Relaxed structures: Pm-3m Ti3InN(100) on Pm-3m PrHg(100)

4 cells of Ti3InN(100) on 5 of PrHg(100), with [001] along [012]; the film is strained by +2.4% and +2.4% in the plane and −2.4% along its normal. The learned potential PET-MAD placed the film on the substrate, for up to three pairs of terminations. DFT then relaxed up to 6 Å on each side of the interface, with the rest of the substrate held and the rest of the film rigid, and the same atoms of each slab alone.

The interface (20 Hg, 12 In, 12 N, 20 Pr and 36 Ti atoms), relaxed in r2SCAN+rVV10:
100
Lattice="3.8251 7.6502 0 -7.6502 3.8251 0 0 0 40.32" pbc="T T F"
Hg -1.905 1.903 6.93
Hg -5.73 5.728 6.93
Hg -1.905 5.728 6.93
Hg 1.92 5.728 6.93
Hg -1.905 9.554 6.93
Pr -3.819 3.817 8.743
Pr 0.006 3.817 8.743
Pr -3.819 7.643 8.743
Pr 0.006 7.642 8.743
Pr -3.819 11.468 8.743
Hg -1.903 1.915 10.72
Hg -5.729 5.74 10.72
Hg -1.903 5.74 10.72
Hg 1.922 5.74 10.72
Hg -1.903 9.566 10.72
Pr 0 0 12.726
Pr -3.825 3.825 12.726
Pr 0 3.825 12.726
Pr -3.825 7.65 12.726
Pr 0 7.65 12.726
Hg -1.913 1.913 14.639
Hg -5.738 5.738 14.639
Hg -1.913 5.738 14.639
Hg 1.913 5.738 14.639
Hg -1.913 9.563 14.639
Pr -0.057 0.072 16.505
Pr -3.901 3.774 16.507
Pr 0.065 3.88 16.505
Pr -3.776 7.583 16.508
Pr -0.002 7.653 16.535
Hg -1.847 2.188 18.42
Hg -1.992 5.474 18.417
Hg -5.75 5.739 18.442
Hg 2.171 5.67 18.415
Hg -2.195 9.642 18.428
Pr -0.017 7.66 20.011
Pr -0.34 0.308 20.46
Pr -4.138 3.511 20.46
Pr 0.293 4.157 20.458
Pr -3.521 7.348 20.458
Ti -2.75 1.822 22.81
Ti -1.119 5.847 22.808
Ti 1.791 6.564 22.81
Ti -1.835 8.758 22.808
N -0.882 0.8 22.866
N -4.635 2.975 22.866
N 0.765 4.697 22.866
N -2.987 6.874 22.865
Ti -0.046 2.74 23.174
Ti -6.574 3.812 23.174
Ti -3.825 4.935 23.174
Ti -4.945 7.686 23.174
In -0.023 7.661 24.901
Ti -1.085 0.9 24.975
Ti -4.736 2.774 24.974
In -1.936 3.837 24.957
Ti 0.864 4.898 24.975
Ti -2.787 6.775 24.974
In -3.849 9.575 24.957
In -5.761 5.75 25.065
N -0.991 0.985 26.993
Ti -2.914 1.913 27.037
N -4.823 2.871 26.993
Ti -0.043 2.907 26.959
Ti -6.744 3.818 26.958
Ti -3.83 4.767 26.958
N 0.949 4.803 26.993
Ti -0.96 5.761 27.037
N -2.884 6.689 26.993
Ti 1.877 6.726 27.037
Ti -4.78 7.681 26.958
Ti -1.925 8.598 27.037
Ti -0.981 0.968 29.024
Ti -4.806 2.881 29.024
In -1.938 3.837 29.025
Ti 0.932 4.793 29.024
In -5.764 5.75 29.025
Ti -2.894 6.706 29.024
In -0.026 7.662 29.025
In -3.851 9.575 29.025
N -0.989 0.967 31.035
N -4.814 2.879 31.035
N 0.924 4.792 31.035
N -2.901 6.704 31.035
Ti -2.899 1.925 31.078
Ti -0.029 2.878 31.075
Ti -6.724 3.838 31.078
Ti -3.854 4.791 31.075
Ti -0.987 5.75 31.078
Ti 1.883 6.704 31.075
Ti -4.812 7.663 31.078
Ti -1.942 8.616 31.075
Ti -0.987 0.968 33.012
Ti -4.812 2.881 33.012
Ti 0.926 4.793 33.012
Ti -2.899 6.706 33.012
In -1.943 3.838 33.107
In -5.768 5.75 33.107
In -0.031 7.663 33.107
In -3.856 9.575 33.107

The strained slab of Pm-3m Ti3InN(100) alone (12 In, 12 N and 36 Ti atoms), relaxed in r2SCAN+rVV10:
60
Lattice="3.8251 7.6502 0 -7.6502 3.8251 0 0 0 24" pbc="T T F"
N -1.007 0.979 6.871
N -4.832 2.891 6.871
N 0.906 4.804 6.87
N -2.92 6.716 6.87
Ti -2.92 1.935 7.129
Ti -0.05 2.893 7.132
Ti -6.745 3.848 7.129
Ti -3.876 4.806 7.132
Ti -1.007 5.761 7.13
Ti 1.861 6.716 7.132
Ti -4.832 7.673 7.13
Ti -1.964 8.628 7.132
Ti -1.007 0.978 9.03
Ti -4.832 2.891 9.03
In -1.963 3.848 9.023
Ti 0.905 4.804 9.03
In -5.789 5.76 9.023
Ti -2.92 6.717 9.03
In -0.051 7.673 9.023
In -3.876 9.586 9.023
N -1.007 0.981 11.046
Ti -2.92 1.936 11.031
N -4.832 2.893 11.046
Ti -0.051 2.893 11.03
Ti -6.745 3.848 11.031
Ti -3.876 4.805 11.03
N 0.907 4.806 11.046
Ti -1.006 5.76 11.031
N -2.918 6.717 11.046
Ti 1.863 6.719 11.03
Ti -4.831 7.673 11.031
Ti -1.964 8.63 11.03
Ti -1.007 0.98 13.068
Ti -4.832 2.893 13.068
In -1.965 3.849 13.069
Ti 0.905 4.805 13.068
In -5.79 5.762 13.069
Ti -2.92 6.718 13.068
In -0.052 7.674 13.069
In -3.877 9.587 13.069
N -1.015 0.979 15.079
Ti -2.926 1.937 15.122
N -4.84 2.891 15.079
Ti -0.055 2.89 15.119
Ti -6.751 3.849 15.122
Ti -3.88 4.803 15.119
N 0.898 4.804 15.079
Ti -1.013 5.762 15.122
N -2.927 6.716 15.079
Ti 1.857 6.715 15.119
Ti -4.838 7.675 15.122
Ti -1.968 8.628 15.119
Ti -1.013 0.98 17.056
Ti -4.838 2.893 17.056
Ti 0.9 4.805 17.056
Ti -2.925 6.718 17.056
In -1.969 3.849 17.151
In -5.795 5.762 17.151
In -0.057 7.675 17.151
In -3.882 9.587 17.151

The interface (20 Hg, 12 In, 12 N, 20 Pr and 36 Ti atoms), relaxed in r2SCAN+rVV10:
100
Lattice="3.8251 7.6502 0 -7.6502 3.8251 0 0 0 40.32" pbc="T T F"
Pr -3.818 3.817 7.313
Pr 0.007 3.817 7.313
Pr -3.818 7.643 7.313
Pr 0.007 7.643 7.313
Pr -3.818 11.468 7.313
Hg -1.906 1.908 9.088
Hg -5.731 5.733 9.088
Hg -1.906 5.733 9.088
Hg 1.92 5.733 9.088
Hg -1.906 9.559 9.088
Pr -3.825 3.823 11.207
Pr 0.001 3.823 11.207
Pr -3.825 7.648 11.207
Pr 0.001 7.648 11.207
Pr -3.825 11.473 11.207
Hg -1.913 1.913 13.145
Hg -5.738 5.738 13.145
Hg -1.913 5.738 13.145
Hg 1.913 5.738 13.145
Hg -1.913 9.563 13.145
Pr 0 0 15.057
Pr -3.825 3.825 15.057
Pr 0 3.825 15.057
Pr -3.825 7.65 15.057
Pr 0 7.65 15.057
Hg -5.731 5.739 16.856
Hg -1.982 5.963 16.968
Hg 2.088 5.812 17.11
Hg -2.023 9.262 17.153
Hg -1.925 1.213 17.495
Pr -3.874 3.655 18.398
Pr -0.126 3.809 18.378
Pr -3.889 7.468 19.143
Hg -6.181 5.651 20.005
Pr -3.984 10.523 20.045
Pr -0.258 8.153 20.105
Hg -1.995 5.396 20.299
Hg -1.331 1.857 20.68
Hg 0.948 5.33 20.833
Hg -4.867 3.456 21.148
Ti -0.126 3.514 22.677
Ti -3.921 5.528 22.689
Ti -4.886 8.288 22.677
N -0.192 8.275 22.671
N -3.984 10.262 22.651
Ti -2.956 2.593 22.792
Ti -6.861 4.582 22.761
Ti -1.099 6.346 22.811
N -5.843 6.441 22.837
Ti 1.77 7.383 22.76
Ti -2.124 9.213 22.791
N -2.035 4.462 22.885
In -1.083 1.624 24.797
In -4.929 3.543 24.764
In 0.839 5.425 24.779
In -3.018 7.346 24.797
Ti -0.129 8.309 24.81
Ti -3.97 10.223 24.803
Ti -2.047 4.48 24.902
Ti -5.869 6.414 24.88
Ti -3.018 2.571 26.805
Ti -6.826 4.467 26.821
Ti -3.963 5.443 26.844
Ti -1.08 6.4 26.814
Ti 1.785 7.346 26.805
Ti -4.918 8.308 26.835
Ti -2.041 9.261 26.793
Ti -0.137 3.525 26.854
N -2.049 4.485 26.894
N -5.88 6.39 26.881
N -0.126 8.305 26.852
N -3.958 10.211 26.85
In -1.092 1.61 28.874
In -4.917 3.523 28.874
Ti -2.047 4.479 28.873
In 0.82 5.435 28.874
Ti -5.872 6.391 28.873
In -3.005 7.348 28.874
Ti -0.135 8.304 28.873
Ti -3.96 10.216 28.873
Ti -3.008 2.564 30.925
Ti -0.141 3.523 30.927
Ti -6.833 4.476 30.925
N -2.055 4.477 30.884
Ti -3.966 5.436 30.927
N -5.88 6.39 30.884
Ti -1.095 6.389 30.925
Ti 1.772 7.348 30.927
Ti -4.921 8.301 30.925
N -0.142 8.302 30.884
Ti -2.053 9.261 30.927
N -3.967 10.215 30.884
Ti -2.053 4.479 32.862
Ti -5.878 6.391 32.862
Ti -0.14 8.304 32.862
Ti -3.966 10.216 32.862
In -1.097 1.61 32.956
In -4.922 3.523 32.956
In 0.816 5.436 32.956
In -3.01 7.348 32.956

The interface (20 Hg, 12 In, 12 N, 20 Pr and 36 Ti atoms), relaxed in r2SCAN+rVV10:
100
Lattice="3.8251 7.6502 0 -7.6502 3.8251 0 0 0 40.32" pbc="T T F"
Hg -1.905 1.903 6.811
Hg -5.73 5.728 6.811
Hg -1.905 5.728 6.811
Hg 1.92 5.728 6.811
Hg -1.905 9.554 6.811
Pr -3.819 3.817 8.624
Pr 0.006 3.817 8.624
Pr -3.819 7.643 8.624
Pr 0.006 7.642 8.624
Pr -3.819 11.468 8.624
Hg -1.903 1.915 10.601
Hg -5.729 5.74 10.601
Hg -1.903 5.74 10.601
Hg 1.922 5.74 10.601
Hg -1.903 9.566 10.601
Pr 0 0 12.607
Pr -3.825 3.825 12.607
Pr 0 3.825 12.607
Pr -3.825 7.65 12.607
Pr 0 7.65 12.607
Hg -1.913 1.913 14.52
Hg -5.738 5.738 14.52
Hg -1.913 5.738 14.52
Hg 1.913 5.738 14.52
Hg -1.913 9.563 14.52
Pr -3.828 3.826 16.314
Pr -7.602 3.835 16.427
Pr -0.037 3.822 16.435
Pr -3.823 7.604 16.434
Pr -0.013 7.694 16.433
Hg 1.921 5.747 18.155
Hg -1.957 1.965 18.286
Hg -5.674 5.674 18.34
Hg -1.982 5.679 18.314
Hg -1.874 9.62 18.313
Pr -3.81 3.789 20.15
Pr 0.456 3.714 20.346
Pr -0.144 7.195 20.344
Pr 3.358 7.798 20.347
Pr -3.711 8.115 20.351
In 1.898 5.756 22.719
In -0.029 1.934 23.034
Ti -1.199 4.849 23.041
Ti -4.857 6.487 23.043
In -1.931 7.67 23.035
Ti 0.973 8.848 23.042
Ti -2.664 10.494 23.044
In -3.846 3.847 23.242
Ti 0.938 3.871 25.033
N -0.976 4.811 25.012
N -4.813 6.715 25.012
Ti 0.005 6.71 25.035
Ti 2.844 7.644 25.034
Ti -3.873 8.629 25.033
N 0.945 8.624 25.012
N -2.892 10.529 25.013
Ti -1.909 2.89 25.187
Ti -5.787 4.801 25.185
Ti -2.891 5.784 25.185
Ti -0.977 9.556 25.186
In -0.022 1.933 27.103
In -3.847 3.845 27.114
Ti -0.93 4.814 27.072
In 1.891 5.758 27.075
Ti -4.816 6.762 27.072
In -1.935 7.67 27.103
Ti 0.946 8.579 27.073
Ti -2.939 10.528 27.073
Ti -1.933 2.891 29.112
Ti 0.932 3.845 29.114
Ti -5.758 4.804 29.112
N -0.977 4.804 29.101
Ti -2.893 5.757 29.114
N -4.802 6.717 29.101
Ti -0.02 6.716 29.112
Ti 2.844 7.67 29.114
Ti -3.845 8.629 29.112
N 0.935 8.629 29.101
Ti -0.981 9.582 29.114
N -2.89 10.542 29.101
In -0.021 1.935 31.132
In -3.846 3.848 31.132
Ti -0.978 4.802 31.14
In 1.892 5.76 31.132
Ti -4.803 6.715 31.14
In -1.933 7.673 31.132
Ti 0.934 8.627 31.14
Ti -2.891 10.54 31.14
Ti -1.937 2.884 33.058
Ti 0.937 3.843 33.055
Ti -5.762 4.797 33.058
Ti -2.888 5.755 33.055
Ti -0.024 6.709 33.058
Ti 2.85 7.668 33.055
Ti -3.849 8.622 33.058
Ti -0.975 9.581 33.055
N -0.976 4.796 33.301
N -4.801 6.709 33.301
N 0.937 8.621 33.301
N -2.889 10.534 33.301

The strained slab of Pm-3m Ti3InN(100) alone (12 In, 12 N and 36 Ti atoms), relaxed in r2SCAN+rVV10:
60
Lattice="3.8251 7.6502 0 -7.6502 3.8251 0 0 0 24" pbc="T T F"
In -0.022 1.933 6.821
In -3.847 3.846 6.821
In 1.891 5.758 6.821
In -1.934 7.671 6.821
Ti -0.978 4.802 6.917
Ti -4.803 6.714 6.917
Ti 0.935 8.627 6.917
Ti -2.89 10.539 6.917
Ti -1.934 2.89 8.939
Ti 0.934 3.846 8.939
Ti -5.76 4.802 8.939
N -0.978 4.802 8.888
Ti -2.891 5.759 8.939
N -4.803 6.715 8.888
Ti -0.022 6.715 8.939
Ti 2.847 7.671 8.939
Ti -3.847 8.627 8.939
N 0.934 8.627 8.888
Ti -0.978 9.584 8.939
N -2.891 10.54 8.888
In -0.022 1.933 10.942
In -3.847 3.846 10.942
Ti -0.978 4.803 10.925
In 1.891 5.759 10.942
Ti -4.803 6.716 10.925
In -1.934 7.671 10.942
Ti 0.934 8.628 10.925
Ti -2.891 10.541 10.925
Ti -1.932 2.891 12.964
Ti 0.932 3.845 12.967
Ti -5.757 4.804 12.964
N -0.977 4.805 12.953
Ti -2.893 5.758 12.967
N -4.802 6.717 12.953
Ti -0.019 6.716 12.964
Ti 2.845 7.67 12.967
Ti -3.845 8.629 12.964
N 0.936 8.63 12.953
Ti -0.98 9.583 12.967
N -2.889 10.542 12.953
In -0.02 1.935 14.985
In -3.845 3.848 14.985
Ti -0.977 4.803 14.992
In 1.893 5.761 14.985
Ti -4.803 6.715 14.992
In -1.933 7.673 14.985
Ti 0.935 8.628 14.992
Ti -2.89 10.54 14.992
Ti -1.936 2.884 16.911
Ti 0.938 3.843 16.908
Ti -5.761 4.797 16.911
Ti -2.887 5.756 16.908
Ti -0.024 6.71 16.911
Ti 2.851 7.668 16.908
Ti -3.849 8.622 16.911
Ti -0.975 9.581 16.908
N -0.975 4.797 17.154
N -4.801 6.709 17.154
N 0.937 8.622 17.154
N -2.888 10.534 17.154
